Relaxed point defects in OsIrTeSSbSe (Pc)

Each is one defect in a periodic cell, named by the atoms that it adds and removes. Nearby atoms may have rearranged, and its site needn't be the most stable one. Unless it was free, the lattice is the bulk crystal's, which may come from another functional.

One Sb vacancy (Ir8Os8S8Sb7Se8Te8, charge +2, atomic moments summing to 0.8 μB), loosely relaxed in r2SCAN+rVV10:
47
Lattice="-5.9835 -6.1177 6.1243 5.9835 -6.1177 -6.1243 6.2961 -6.1177 6.1247" pbc="T T T"
S 3.699 -3.807 -2.376
Sb 5.248 -6.901 -2.319
Se 6.85 -9.938 -0.765
Te 2.282 -6.927 -0.786
Os 3.044 -10.609 -0.102
Os 9.177 -10.609 -0.103
Os 3.04 -4.493 -0.095
Ir 6.041 -7.695 0.08
Ir -0.085 -1.645 0.087
Sb 11.476 -11.456 0.694
Sb 5.348 -11.427 0.738
S 3.752 -8.451 0.667
Sb 5.327 -5.302 0.763
Te 2.359 -11.418 2.271
Te 8.491 -11.407 2.279
Se 0.809 -8.386 2.317
Te 2.363 -5.322 2.275
Se 0.774 -2.293 2.292
Se 6.817 -8.332 2.379
Os 3.099 -13.87 2.938
Os 3.108 -7.805 2.895
Os 9.24 -13.88 2.963
Ir 0.009 -10.646 3.074
Ir 6.121 -10.62 3.105
Ir -0.011 -4.53 3.082
S 3.868 -3.833 3.744
Sb 5.405 -13.045 3.819
S 3.868 -9.945 3.758
Sb -0.744 -6.913 3.818
S -2.266 -3.831 3.752
Te 2.517 -6.934 5.314
Se 7.011 -16.047 5.356
Te 2.421 -13.056 5.357
Se 0.86 -9.961 5.353
Se 7.011 -9.969 5.384
Te -3.732 -6.931 5.363
Os 3.192 -10.617 6.025
Ir 6.223 -13.816 6.159
Ir 0.09 -7.708 6.151
S 3.934 -14.545 6.814
S 3.955 -8.453 6.819
S -2.188 -8.419 6.804
Sb 5.483 -11.444 6.862
Te 2.502 -11.411 8.403
Se 0.953 -8.411 8.421
Os 3.201 -13.855 9.098
Ir 0.17 -10.576 9.215

One Te vacancy (Ir8Os8S8Sb8Se8Te7, charge +2), loosely relaxed in r2SCAN+rVV10:
47
Lattice="-5.9835 -6.1177 6.1243 5.9835 -6.1177 -6.1243 6.2961 -6.1177 6.1247" pbc="T T T"
Se 6.776 -8.336 -3.835
Sb 5.231 -6.891 -2.322
S 3.666 -3.821 -2.34
Se 6.83 -9.949 -0.756
Te 2.274 -6.908 -0.772
Os 3.041 -10.498 -0.232
Os 9.178 -10.602 -0.12
Os 3.034 -4.477 -0.109
Ir 6.062 -7.684 0.017
Sb 5.263 -11.426 0.739
S 3.816 -8.424 0.653
Sb 5.342 -5.309 0.727
Te 8.46 -11.453 2.268
Se 0.786 -8.426 2.257
Se 6.916 -8.43 2.288
Te 2.358 -5.326 2.297
Os 3.178 -14.064 2.97
Os 9.262 -13.907 2.985
Os 3.137 -7.934 2.986
Ir 6.048 -10.666 3.092
Ir -0.183 -10.567 3.146
Ir -0.03 -4.527 3.102
Sb 5.401 -13.077 3.793
Sb -0.712 -6.937 3.805
Sb 5.427 -6.927 3.799
S -2.264 -3.816 3.788
S 3.906 -3.812 3.781
S 3.968 -9.867 3.853
Se 6.986 -16.037 5.325
Te 2.44 -13.064 5.295
Se 0.83 -9.918 5.341
Se 6.999 -9.937 5.368
Te -3.709 -6.895 5.393
Te 2.446 -6.946 5.36
Os 3.221 -10.587 5.918
Ir 6.214 -13.803 6.14
Ir 0.079 -7.687 6.161
Ir 6.209 -7.684 6.156
S 3.945 -14.524 6.824
S -2.161 -8.458 6.829
S 3.951 -8.414 6.844
Sb 5.504 -17.522 6.891
Sb 5.491 -11.422 6.861
Te 2.502 -11.454 8.388
Se 0.944 -8.419 8.42
Os 3.29 -13.919 9.11
Ir 0.122 -10.662 9.201

One Te vacancy (Ir8Os8S8Sb8Se8Te7, charge -2), loosely relaxed in r2SCAN+rVV10:
47
Lattice="-5.9835 -6.1177 6.1243 5.9835 -6.1177 -6.1243 6.2961 -6.1177 6.1247" pbc="T T T"
S 3.705 -3.796 -2.352
Sb 5.275 -6.911 -2.338
Te 2.282 -6.91 -0.778
Se 6.826 -9.966 -0.738
Os 3.028 -10.528 -0.158
Os 9.196 -10.609 -0.094
Os 3.04 -4.474 -0.111
Ir 6.047 -7.694 0.006
S 3.796 -8.424 0.676
Sb 5.336 -5.308 0.727
Sb 5.239 -11.452 0.787
Se 6.926 -14.527 2.299
Te 8.492 -11.439 2.28
Se 0.795 -8.48 2.289
Se 6.917 -8.417 2.286
Te 2.347 -5.331 2.279
Se 0.794 -2.292 2.292
Os 3.168 -13.986 2.969
Os 9.269 -13.879 2.984
Os 3.111 -7.734 2.981
Ir 6.137 -10.666 3.079
Ir -0.072 -10.648 3.118
Ir -0.016 -4.546 3.095
S 3.834 -9.975 3.717
Sb 5.395 -13.038 3.795
Sb -0.715 -6.945 3.785
Sb 5.404 -6.939 3.798
S -2.277 -3.822 3.808
S 3.868 -3.799 3.771
Te 2.4 -12.987 5.231
Se 6.986 -16.047 5.341
Se 0.859 -9.944 5.339
Te 2.445 -6.927 5.348
Se 6.989 -9.942 5.351
Te -3.712 -6.884 5.388
Os 3.198 -10.601 6.035
Ir 6.219 -13.804 6.146
Ir 6.216 -7.698 6.147
Ir 0.069 -7.701 6.151
S 3.946 -14.529 6.827
S -2.178 -8.439 6.839
S 3.955 -8.432 6.827
Sb 5.534 -17.54 6.899
Sb 5.483 -11.425 6.861
Te 2.506 -11.44 8.386
Os 3.268 -13.877 9.112
Ir 0.142 -10.663 9.208

One Te vacancy (Ir8Os8S8Sb8Se8Te7, charge +1, atomic moments summing to 0.8 μB), loosely relaxed in r2SCAN+rVV10:
47
Lattice="-5.9835 -6.1177 6.1243 5.9835 -6.1177 -6.1243 6.2961 -6.1177 6.1247" pbc="T T T"
Se 6.777 -8.362 -3.838
Sb 5.247 -6.896 -2.324
S 3.672 -3.809 -2.344
Te 2.276 -6.914 -0.776
Se 6.831 -9.955 -0.749
Os 3.034 -10.495 -0.213
Os 9.183 -10.61 -0.115
Os 3.033 -4.484 -0.105
Ir 6.066 -7.689 0.016
S 3.819 -8.421 0.656
Sb 5.342 -5.311 0.726
Sb 5.253 -11.428 0.752
Te 8.47 -11.453 2.269
Se 0.773 -8.443 2.274
Se 6.921 -8.426 2.291
Te 2.344 -5.333 2.288
Os 3.18 -14.059 2.967
Os 9.269 -13.902 2.979
Os 3.138 -7.88 2.976
Ir 6.074 -10.666 3.092
Ir -0.17 -10.577 3.14
Ir -0.031 -4.528 3.105
Sb 5.403 -13.07 3.793
S 3.961 -9.864 3.847
Sb -0.717 -6.929 3.803
Sb 5.423 -6.93 3.797
S -2.271 -3.82 3.793
S 3.896 -3.816 3.775
Se 6.982 -16.037 5.332
Te 2.439 -13.052 5.274
Se 0.833 -9.923 5.34
Se 6.997 -9.942 5.364
Te -3.713 -6.886 5.39
Te 2.446 -6.946 5.354
Os 3.208 -10.596 5.944
Ir 6.21 -13.803 6.146
Ir 0.073 -7.69 6.158
Ir 6.211 -7.687 6.152
S 3.942 -14.529 6.823
S -2.164 -8.456 6.826
S 3.954 -8.419 6.837
Sb 5.51 -17.531 6.893
Sb 5.486 -11.421 6.864
Te 2.501 -11.45 8.382
Se 0.947 -8.417 8.419
Os 3.287 -13.9 9.107
Ir 0.127 -10.66 9.203

One Te vacancy (Ir8Os8S8Sb8Se8Te7, charge -1, atomic moments summing to 0.7 μB), loosely relaxed in r2SCAN+rVV10:
47
Lattice="-5.9835 -6.1177 6.1243 5.9835 -6.1177 -6.1243 6.2961 -6.1177 6.1247" pbc="T T T"
Se 6.782 -8.382 -3.831
S 3.679 -3.805 -2.354
Sb 5.265 -6.896 -2.33
Te 2.274 -6.905 -0.778
Se 6.831 -9.969 -0.741
Os 3.042 -10.511 -0.189
Os 9.191 -10.605 -0.094
Os 3.033 -4.481 -0.102
Ir 6.055 -7.701 0.01
S 3.799 -8.403 0.663
Sb 5.338 -5.314 0.73
Sb 5.258 -11.441 0.767
Se 6.931 -14.524 2.294
Te 8.487 -11.443 2.275
Se 0.785 -8.459 2.282
Se 6.916 -8.418 2.296
Te 2.348 -5.337 2.279
Os 3.183 -14.018 2.981
Os 9.268 -13.874 2.983
Os 3.108 -7.745 2.97
Ir 6.134 -10.672 3.072
Ir -0.099 -10.611 3.125
Ir -0.01 -4.537 3.1
S 3.834 -9.994 3.714
Sb 5.411 -13.047 3.796
Sb -0.717 -6.937 3.788
Sb 5.402 -6.932 3.798
S -2.272 -3.816 3.798
S 3.886 -3.805 3.776
Se 6.989 -16.044 5.33
Te 2.422 -13.031 5.285
Se 0.854 -9.942 5.346
Te 2.447 -6.929 5.343
Se 6.982 -9.945 5.352
Te -3.713 -6.883 5.393
Os 3.188 -10.627 6.03
Ir 6.207 -13.812 6.143
Ir 0.07 -7.697 6.147
Ir 6.212 -7.697 6.15
S 3.941 -14.52 6.831
S -2.168 -8.45 6.835
S 3.954 -8.435 6.821
Sb 5.528 -17.538 6.898
Sb 5.485 -11.43 6.867
Te 2.503 -11.441 8.398
Os 3.272 -13.874 9.112
Ir 0.14 -10.655 9.203

One Te vacancy (Ir8Os8S8Sb8Se8Te7, charge -3, atomic moments summing to 0.7 μB), loosely relaxed in r2SCAN+rVV10:
47
Lattice="-5.9835 -6.1177 6.1243 5.9835 -6.1177 -6.1243 6.2961 -6.1177 6.1247" pbc="T T T"
Sb 5.272 -6.912 -2.334
S 3.71 -3.79 -2.332
Te 2.269 -6.892 -0.799
Se 6.829 -9.959 -0.742
Os 3.024 -10.523 -0.164
Os 9.201 -10.599 -0.094
Os 3.037 -4.463 -0.104
Ir 6.045 -7.694 0.01
S 3.802 -8.433 0.701
Sb 5.332 -5.309 0.729
Sb 5.231 -11.446 0.784
Te 8.49 -11.452 2.272
Se 0.795 -8.479 2.287
Se 6.922 -8.424 2.284
Te 2.344 -5.351 2.273
Se 0.8 -2.296 2.29
Os 3.174 -13.998 2.976
Os 9.273 -13.888 2.973
Os 3.113 -7.751 2.96
Ir 6.138 -10.673 3.078
Ir -0.072 -10.644 3.119
Ir -0.014 -4.549 3.088
S 3.834 -10.003 3.724
Sb 5.396 -13.041 3.795
Sb -0.72 -6.943 3.788
Sb 5.399 -6.947 3.796
S -2.263 -3.809 3.806
S 3.873 -3.804 3.778
Te 2.388 -12.967 5.207
Se 6.984 -16.034 5.337
Se 0.862 -9.931 5.342
Se 6.99 -9.932 5.348
Te 2.438 -6.912 5.332
Te -3.719 -6.86 5.38
Ir 6.209 -13.801 6.147
Os 3.207 -10.588 6.052
Ir 6.209 -7.693 6.148
Ir 0.068 -7.69 6.15
S 3.952 -14.543 6.84
S 3.96 -8.448 6.837
Sb 5.532 -17.538 6.899
Sb 5.484 -11.426 6.861
S -2.164 -8.445 6.859
Te 2.504 -11.452 8.387
Se 0.945 -8.417 8.419
Os 3.268 -13.879 9.114
Ir 0.138 -10.67 9.21

One Se vacancy (Ir8Os8S8Sb8Se7Te8, charge +2), loosely relaxed in r2SCAN+rVV10:
47
Lattice="-5.9835 -6.1177 6.1243 5.9835 -6.1177 -6.1243 6.2961 -6.1177 6.1247" pbc="T T T"
Sb 5.244 -6.956 -2.335
S 3.703 -3.868 -2.342
Se 6.845 -9.936 -0.777
Te 2.249 -6.922 -0.754
Os 3.024 -10.605 -0.084
Os 9.171 -10.607 -0.094
Os 3.021 -4.484 -0.08
Ir 6.064 -7.676 0.01
Sb 5.334 -11.41 0.722
Sb 11.458 -11.441 0.749
S 3.758 -8.428 0.702
Te 2.328 -11.365 2.298
Te 8.49 -11.423 2.284
Se 6.929 -8.397 2.291
Te 2.369 -5.35 2.29
Se 0.78 -2.295 2.273
Os 3.113 -13.866 2.987
Os 9.252 -13.863 2.984
Os 3.183 -7.78 3.007
Ir -0.07 -10.672 3.119
Ir 6.144 -10.654 3.087
Ir 0.005 -4.562 3.074
Sb 5.4 -13.02 3.76
S 3.895 -9.932 3.782
Sb -0.721 -6.9 3.819
Sb 5.43 -6.905 3.809
S -2.282 -3.818 3.754
S 3.855 -3.824 3.753
Te 2.433 -13.024 5.35
Se 0.868 -9.921 5.321
Se 6.983 -16.053 5.407
Se 6.997 -9.941 5.352
Te -3.677 -6.936 5.353
Te 2.479 -6.93 5.358
Os 3.188 -10.586 6.042
Ir 6.144 -13.804 6.106
Ir 0.095 -7.689 6.118
Ir 6.218 -7.701 6.139
S 3.938 -14.561 6.765
Sb -0.652 -11.408 6.84
Sb 5.477 -11.423 6.837
S -2.194 -8.424 6.823
S 3.947 -8.417 6.835
Te 2.527 -11.423 8.413
Se 0.928 -8.412 8.418
Os 3.374 -13.918 9.061
Ir 0.145 -10.658 9.206

One Se vacancy (Ir8Os8S8Sb8Se7Te8, charge +1, atomic moments summing to 0.7 μB), loosely relaxed in r2SCAN+rVV10:
47
Lattice="-5.9835 -6.1177 6.1243 5.9835 -6.1177 -6.1243 6.2961 -6.1177 6.1247" pbc="T T T"
Sb 5.246 -6.935 -2.334
S 3.693 -3.851 -2.345
Se 6.839 -9.942 -0.779
Te 2.253 -6.925 -0.754
Os 3.025 -10.598 -0.077
Os 9.172 -10.6 -0.089
Os 3.026 -4.493 -0.077
Ir 6.057 -7.679 0.012
Sb 5.331 -11.433 0.706
Sb 11.463 -11.427 0.748
S 3.747 -8.426 0.718
Sb 5.334 -5.295 0.728
Se 6.908 -14.526 2.302
Te 2.326 -11.361 2.298
Te 8.489 -11.42 2.284
Se 6.917 -8.405 2.28
Te 2.357 -5.339 2.295
Se 0.774 -2.283 2.285
Os 3.109 -13.854 2.986
Os 9.252 -13.856 2.981
Os 3.152 -7.763 3.02
Ir 6.141 -10.652 3.08
Ir -0.068 -10.643 3.121
Ir 0.006 -4.559 3.072
Sb -0.582 -7.06 3.661
Sb 5.402 -13.02 3.769
S 3.882 -9.929 3.778
Sb 5.423 -6.913 3.806
S -2.27 -3.822 3.762
S 3.858 -3.818 3.755
Se 0.866 -9.928 5.338
Te -3.663 -6.926 5.34
Se 6.987 -16.047 5.403
Te 2.429 -13.03 5.353
Se 7.001 -9.935 5.353
Te 2.463 -6.924 5.372
Os 3.188 -10.597 6.043
Ir 6.148 -13.792 6.123
Ir 0.096 -7.704 6.125
Ir 6.219 -7.693 6.142
S 3.936 -14.55 6.788
Sb 5.48 -11.411 6.847
S -2.195 -8.418 6.818
S 3.946 -8.419 6.834
Te 2.528 -11.43 8.422
Os 3.322 -13.902 9.071
Ir 0.147 -10.658 9.214

One S vacancy (Ir8Os8S7Sb8Se8Te8, charge +2), relaxed in r2SCAN+rVV10:
47
Lattice="-5.9835 -6.1177 6.1243 5.9835 -6.1177 -6.1243 6.2961 -6.1177 6.1247" pbc="T T T"
Sb 5.249 -6.919 -2.332
S 3.714 -3.811 -2.349
Se 6.84 -9.942 -0.781
Te 2.26 -6.929 -0.773
Os 9.178 -10.601 -0.094
Os 3.043 -4.49 -0.086
Os 3.046 -10.594 -0.029
Ir 6.051 -7.706 0.013
Sb 5.376 -11.438 0.745
Sb 11.489 -11.438 0.712
S 3.789 -8.384 0.68
Sb 5.331 -5.324 0.733
Te 8.569 -11.464 2.248
Te 2.309 -11.449 2.266
Se 0.734 -8.37 2.268
Se 6.943 -8.433 2.275
Te 2.334 -5.263 2.28
Se 0.762 -2.292 2.289
Os 3.02 -7.625 2.882
Os 9.236 -13.868 2.984
Os 3.107 -13.806 2.977
Ir 6.305 -10.7 3.047
Ir 0.003 -10.643 3.085
Ir -0.009 -4.534 3.097
Sb 5.445 -13.026 3.797
Sb 5.377 -6.986 3.77
Sb -0.74 -6.917 3.807
S -2.275 -3.809 3.783
S 3.867 -3.812 3.771
Se 7.002 -16.064 5.349
Se 6.97 -9.967 5.347
Te 2.407 -6.921 5.323
Te 2.421 -13.041 5.39
Se 0.867 -9.937 5.36
Te -3.713 -6.954 5.362
Ir 6.189 -13.824 6.14
Ir 0.064 -7.704 6.14
Ir 6.193 -7.72 6.131
Os 3.122 -10.642 6.191
S 3.941 -14.542 6.814
S -2.196 -8.412 6.822
S 3.927 -8.432 6.8
Sb 5.466 -11.447 6.889
Se 0.919 -8.426 8.413
Te 2.495 -11.469 8.465
Os 3.27 -13.868 9.11
Ir 0.141 -10.673 9.2

One S vacancy (Ir8Os8S7Sb8Se8Te8, charge -2), loosely relaxed in r2SCAN+rVV10:
47
Lattice="-5.9835 -6.1177 6.1243 5.9835 -6.1177 -6.1243 6.2961 -6.1177 6.1247" pbc="T T T"
Sb 5.25 -6.923 -2.335
S 3.701 -3.8 -2.347
Se 6.851 -9.945 -0.788
Te 2.258 -6.912 -0.792
Os 3.04 -10.592 -0.112
Os 9.191 -10.617 -0.086
Os 3.017 -4.475 -0.081
Ir 6.059 -7.7 0.014
Sb 5.329 -11.425 0.73
Sb 11.5 -11.44 0.744
Sb 5.316 -5.313 0.721
S 3.803 -8.447 0.753
Te 8.526 -11.471 2.255
Se 0.75 -8.411 2.28
Se 6.913 -8.422 2.283
Te 2.353 -5.31 2.29
Se 0.785 -2.28 2.281
Te 2.48 -11.287 2.457
Os 3.054 -7.68 2.884
Os 3.12 -13.895 2.976
Os 9.252 -13.875 2.966
Ir 6.23 -10.681 3.034
Ir -0.05 -10.657 3.088
Ir -0.013 -4.537 3.072
Sb 5.4 -13.007 3.787
Sb 5.367 -6.963 3.777
Sb -0.746 -6.921 3.792
S -2.271 -3.82 3.791
S 3.884 -3.811 3.776
Se 6.999 -16.058 5.349
Se 6.96 -9.952 5.325
Se 0.857 -9.931 5.339
Te 2.415 -6.949 5.298
Te 2.43 -13.048 5.352
Te -3.716 -6.901 5.38
Ir 6.181 -13.818 6.135
Os 3.148 -10.651 6.122
Ir 0.051 -7.695 6.14
Ir 6.199 -7.705 6.132
S 3.938 -14.557 6.818
S 3.949 -8.457 6.847
S -2.209 -8.428 6.843
Sb 5.469 -11.442 6.863
Te 2.506 -11.446 8.428
Se 0.921 -8.421 8.411
Os 3.251 -13.865 9.115
Ir 0.141 -10.674 9.203

One S vacancy (Ir8Os8S7Sb8Se8Te8, charge -1, atomic moments summing to 0.7 μB), relaxed in r2SCAN+rVV10:
47
Lattice="-5.9835 -6.1177 6.1243 5.9835 -6.1177 -6.1243 6.2961 -6.1177 6.1247" pbc="T T T"
Se 6.775 -8.389 -3.843
Sb 5.258 -6.914 -2.345
S 3.695 -3.806 -2.35
Se 6.846 -9.952 -0.785
Te 2.263 -6.93 -0.784
Os 3.05 -10.586 -0.109
Os 9.193 -10.623 -0.095
Os 3.023 -4.495 -0.083
Ir 6.05 -7.706 0.007
Sb 5.337 -11.43 0.735
S 3.782 -8.427 0.697
Sb 5.324 -5.318 0.72
Te 8.539 -11.463 2.256
Se 0.728 -8.393 2.275
Se 6.917 -8.423 2.282
Te 2.346 -5.302 2.289
Te 2.501 -11.212 2.489
Os 3.036 -7.691 2.889
Os 3.135 -13.893 2.983
Os 9.254 -13.872 2.968
Ir 6.247 -10.687 3.04
Ir -0.047 -10.639 3.091
Ir -0.017 -4.533 3.077
Sb 5.409 -13.014 3.786
Sb 5.369 -6.97 3.774
Sb -0.748 -6.914 3.802
S -2.279 -3.825 3.778
S 3.868 -3.806 3.762
Se 7 -16.071 5.347
Se 6.961 -9.961 5.335
Se 0.853 -9.94 5.345
Te 2.416 -6.948 5.318
Te 2.427 -13.065 5.355
Te -3.717 -6.907 5.386
Ir 6.189 -13.825 6.132
Os 3.139 -10.671 6.129
Ir 0.057 -7.702 6.142
Ir 6.197 -7.711 6.13
S 3.935 -14.556 6.818
S 3.935 -8.45 6.817
S -2.211 -8.422 6.841
Sb 5.524 -17.557 6.871
Sb 5.47 -11.45 6.868
Te 2.499 -11.449 8.436
Se 0.923 -8.418 8.414
Os 3.256 -13.862 9.118
Ir 0.133 -10.673 9.197

One interstitial Ir atom (Ir9Os8S8Sb8Se8Te8, charge +1), loosely relaxed in r2SCAN+rVV10:
49
Lattice="-5.9835 -6.1177 6.1243 5.9835 -6.1177 -6.1243 6.2961 -6.1177 6.1247" pbc="T T T"
S 3.705 -3.807 -2.358
Sb 5.227 -6.94 -2.331
Se 6.831 -9.902 -0.783
Te 2.243 -6.901 -0.821
Se 0.722 -3.854 -0.74
Os 2.893 -10.731 -0.295
Os 9.158 -10.603 -0.096
Os 3.036 -4.483 -0.099
Ir 6.115 -7.618 0.002
Sb 5.42 -11.485 0.69
Sb 11.425 -11.463 0.726
S 3.983 -8.063 0.782
Ir 3.78 -9.938 1.91
Te 2.078 -11.723 2.145
Te 8.514 -11.443 2.285
Se 0.803 -8.428 2.291
Se 6.948 -8.398 2.28
Te 2.352 -5.283 2.299
Se 0.742 -2.357 2.303
Os 3.119 -13.971 2.969
Os 9.241 -13.893 2.967
Os 3.15 -7.642 3.02
Ir -0.09 -10.683 3.076
Ir 6.183 -10.64 3.107
Ir -0.023 -4.571 3.098
Sb 5.398 -13.057 3.779
Sb -0.728 -6.967 3.777
Sb 5.45 -6.891 3.817
S -2.282 -3.848 3.787
S 3.875 -3.829 3.765
S 4.089 -9.824 4.087
Se 6.931 -16.118 5.289
Te 2.485 -13.051 5.319
Se 0.89 -9.932 5.302
Te -3.734 -7.026 5.299
Te 2.429 -6.911 5.378
Os 3.225 -10.596 6.035
Ir 6.227 -13.842 6.135
Ir 0.078 -7.725 6.138
Ir 6.197 -7.731 6.156
S 3.959 -14.553 6.804
Sb -0.617 -11.362 6.819
S -2.193 -8.461 6.829
Sb 5.498 -11.475 6.888
S 3.948 -8.443 6.89
Te 2.491 -11.47 8.387
Se 0.929 -8.419 8.408
Os 3.273 -13.911 9.076
Ir 0.134 -10.655 9.181

One interstitial Ir atom (Ir9Os8S8Sb8Se8Te8, charge +3), loosely relaxed in r2SCAN+rVV10:
49
Lattice="-5.9835 -6.1177 6.1243 5.9835 -6.1177 -6.1243 6.2961 -6.1177 6.1247" pbc="T T T"
S 3.705 -3.814 -2.363
Sb 5.226 -6.939 -2.34
Te 2.207 -6.862 -0.862
Se 6.842 -9.915 -0.793
Se 0.725 -3.841 -0.723
Os 2.939 -10.64 -0.242
Os 9.156 -10.61 -0.104
Os 3.029 -4.474 -0.109
Ir 6.064 -7.67 -0.002
S 3.841 -8.225 0.583
Sb 5.447 -11.51 0.65
Sb 11.443 -11.44 0.717
Ir 3.867 -9.976 2.034
Te 2.12 -11.707 2.149
Te 8.512 -11.426 2.278
Se 0.79 -8.426 2.272
Se 6.947 -8.395 2.284
Te 2.349 -5.3 2.29
Se 0.74 -2.347 2.296
Os 9.234 -13.871 2.942
Os 3.101 -13.958 2.967
Os 3.167 -7.731 2.988
Ir -0.054 -10.681 3.075
Ir 6.153 -10.622 3.148
Ir -0.02 -4.569 3.095
S -2.292 -3.822 3.729
Sb 5.387 -13.06 3.783
Sb -0.715 -6.969 3.775
Sb 5.458 -6.876 3.815
S 3.872 -3.839 3.762
S 4.111 -9.753 4.199
Se 6.953 -16.086 5.293
Se 0.871 -9.967 5.324
Te -3.708 -6.988 5.308
Te 2.456 -13.063 5.352
Te 2.451 -6.932 5.37
Ir 6.221 -13.829 6.13
Os 3.209 -10.601 6.069
Ir 0.097 -7.745 6.127
Ir 6.22 -7.707 6.155
S 3.954 -14.548 6.807
Sb -0.642 -11.405 6.833
S -2.193 -8.455 6.829
Sb 5.486 -11.474 6.893
S 3.947 -8.419 6.889
Te 2.491 -11.456 8.43
Se 0.922 -8.416 8.402
Os 3.28 -13.902 9.086
Ir 0.137 -10.651 9.185

One interstitial Ir atom (Ir9Os8S8Sb8Se8Te8, charge -1), loosely relaxed in r2SCAN+rVV10:
49
Lattice="-5.9835 -6.1177 6.1243 5.9835 -6.1177 -6.1243 6.2961 -6.1177 6.1247" pbc="T T T"
S 3.73 -3.823 -2.365
Sb 5.231 -6.94 -2.341
Te 2.216 -6.863 -0.858
Se 6.852 -9.937 -0.792
Os 3.008 -10.622 -0.266
Os 9.191 -10.6 -0.112
Os 3.033 -4.469 -0.099
Ir 6.038 -7.701 -0.006
S 3.751 -8.38 0.599
Sb 5.383 -11.487 0.659
Sb 11.468 -11.43 0.702
Sb 5.317 -5.324 0.717
Te 2.176 -11.601 2.163
Te 8.566 -11.47 2.237
Ir 3.976 -9.965 2.222
Se 0.751 -8.414 2.262
Se 6.921 -8.429 2.294
Te 2.33 -5.278 2.259
Se 0.757 -2.331 2.284
Os 9.258 -13.882 2.933
Os 3.013 -7.607 2.941
Os 3.106 -13.917 2.961
Ir 6.329 -10.759 3.082
Ir -0.041 -10.675 3.073
Ir -0.028 -4.56 3.074
S -2.287 -3.832 3.729
S 3.864 -3.812 3.747
Sb 5.412 -13.066 3.763
Sb -0.746 -6.955 3.771
Sb 5.372 -6.905 3.797
S 4.224 -9.68 4.347
Se 6.975 -16.051 5.304
Te 2.427 -13.04 5.333
Se 0.863 -9.973 5.34
Te -3.706 -6.958 5.311
Te 2.419 -6.921 5.318
Se 7.027 -9.95 5.363
Ir 6.185 -13.818 6.12
Os 3.163 -10.65 6.126
Ir 0.07 -7.737 6.118
Ir 6.218 -7.697 6.138
S 3.937 -14.55 6.808
S -2.191 -8.457 6.818
Sb 5.482 -11.456 6.875
S 3.949 -8.44 6.908
Te 2.47 -11.487 8.44
Se 0.935 -8.44 8.39
Os 3.261 -13.91 9.088
Ir 0.129 -10.667 9.195

One interstitial Ir atom (Ir9Os8S8Sb8Se8Te8, charge -3), loosely relaxed in r2SCAN+rVV10:
49
Lattice="-5.9835 -6.1177 6.1243 5.9835 -6.1177 -6.1243 6.2961 -6.1177 6.1247" pbc="T T T"
Sb 5.243 -6.915 -2.352
S 3.714 -3.805 -2.392
Se 6.855 -9.905 -0.799
Te 2.258 -6.893 -0.849
Se 0.787 -3.822 -0.78
Os 3.028 -10.584 -0.179
Os 9.192 -10.576 -0.146
Os 3.039 -4.455 -0.112
Ir 6.068 -7.682 -0.021
Sb 11.437 -11.452 0.642
Sb 5.312 -11.367 0.723
S 3.782 -8.434 0.713
Sb -0.73 -5.353 0.764
Sb 5.253 -5.401 0.795
Te 2.241 -11.551 2.072
Te 8.532 -11.459 2.199
Se 0.714 -8.385 2.22
Se 6.917 -8.413 2.255
Te 2.347 -5.242 2.251
Se 0.775 -2.296 2.26
Os 3.025 -7.59 2.78
Os 3.119 -13.876 2.915
Os 9.276 -13.866 2.931
Ir -0.163 -10.664 2.969
Ir 6.249 -10.7 3.041
Ir -0.003 -4.516 3.07
Sb 5.409 -13.029 3.739
Sb -0.765 -6.896 3.781
Sb 5.339 -6.939 3.768
S -2.26 -3.789 3.77
Ir 2.319 -9.919 3.875
S 4.451 -9.792 4.165
Se 6.99 -16.049 5.305
Te 2.443 -12.958 5.297
Te -3.729 -6.901 5.282
Te 2.366 -6.872 5.255
Se 0.687 -9.869 5.489
Ir 6.193 -13.81 6.085
Ir 6.209 -7.696 6.112
Ir -0.013 -7.637 6.139
Os 3.338 -10.62 6.192
S 3.945 -14.554 6.789
S -2.2 -8.421 6.815
S 4.012 -8.484 6.912
Te 2.502 -11.458 8.416
Se 0.942 -8.412 8.385
Os 3.254 -13.886 9.079
Ir 0.138 -10.659 9.202
S -2.096 -9.882 9.871

One interstitial Ir atom (Ir9Os8S8Sb8Se8Te8, charge +2, atomic moments summing to 0.9 μB), loosely relaxed in r2SCAN+rVV10:
49
Lattice="-5.9835 -6.1177 6.1243 5.9835 -6.1177 -6.1243 6.2961 -6.1177 6.1247" pbc="T T T"
S 3.707 -3.802 -2.359
Sb 5.227 -6.937 -2.34
Te 2.208 -6.871 -0.851
Se 6.842 -9.923 -0.793
Se 0.727 -3.843 -0.732
Os 2.936 -10.642 -0.25
Os 9.165 -10.616 -0.106
Os 3.035 -4.484 -0.102
Ir 6.071 -7.673 -0.008
S 3.866 -8.228 0.613
Sb 5.459 -11.509 0.687
Sb 11.444 -11.451 0.715
Ir 3.854 -9.977 2.026
Te 2.104 -11.7 2.156
Te 8.527 -11.429 2.279
Se 0.79 -8.421 2.277
Se 6.949 -8.393 2.284
Te 2.346 -5.29 2.293
Se 0.747 -2.345 2.297
Os 9.239 -13.872 2.942
Os 3.112 -13.95 2.965
Os 3.147 -7.685 2.993
Ir -0.073 -10.674 3.07
Ir 6.197 -10.641 3.122
Ir -0.027 -4.562 3.093
S -2.297 -3.826 3.74
Sb 5.399 -13.056 3.779
Sb -0.717 -6.962 3.777
Sb 5.449 -6.886 3.806
S 3.869 -3.831 3.759
S 4.109 -9.768 4.181
Se 6.953 -16.093 5.294
Te 2.462 -13.062 5.345
Se 0.873 -9.968 5.32
Te -3.718 -6.981 5.311
Te 2.437 -6.929 5.37
Ir 6.21 -13.838 6.128
Os 3.207 -10.604 6.068
Ir 0.082 -7.748 6.126
Ir 6.21 -7.718 6.149
S 3.948 -14.553 6.811
Sb -0.636 -11.408 6.833
S -2.2 -8.462 6.831
Sb 5.492 -11.472 6.886
S 3.943 -8.426 6.887
Te 2.488 -11.455 8.428
Se 0.926 -8.416 8.4
Os 3.281 -13.889 9.086
Ir 0.134 -10.649 9.187
